Relaxed structures from a DFT study of gaseous ZrF(OH); name: fluoro(hydroxo)zirconium

They can include metastable forms and fragments. An ion may have rearranged or come apart. Learned potentials proposed many of the starting structures.

The neutral form of ZrF(OH) (1 F, 1 H, 1 O and 1 Zr atoms, triplet), relaxed in ωB97X-D3(BJ):
4
pbc="F F F"
Zr -0.118 -0.237 -0.86
F -0.851 1.126 -2.025
O 0.404 -0.518 0.978
H 0.565 -0.371 1.907

The cation of ZrF(OH) (1 F, 1 H, 1 O and 1 Zr atoms, charge +1, doublet), relaxed in ωB97X-D3(BJ):
4
pbc="F F F"
Zr -0.082 -0.461 -0.973
F -0.794 1.133 -1.599
O 0.355 -0.433 0.822
H 0.521 -0.239 1.75

The anion of ZrF(OH) (1 F, 1 H, 1 O and 1 Zr atoms, charge -1, doublet), relaxed in ωB97X-D3(BJ):
4
pbc="F F F"
Zr -0.191 -0.192 -0.727
F -0.661 0.484 -2.535
O 0.307 -0.259 1.185
H 0.545 -0.033 2.077
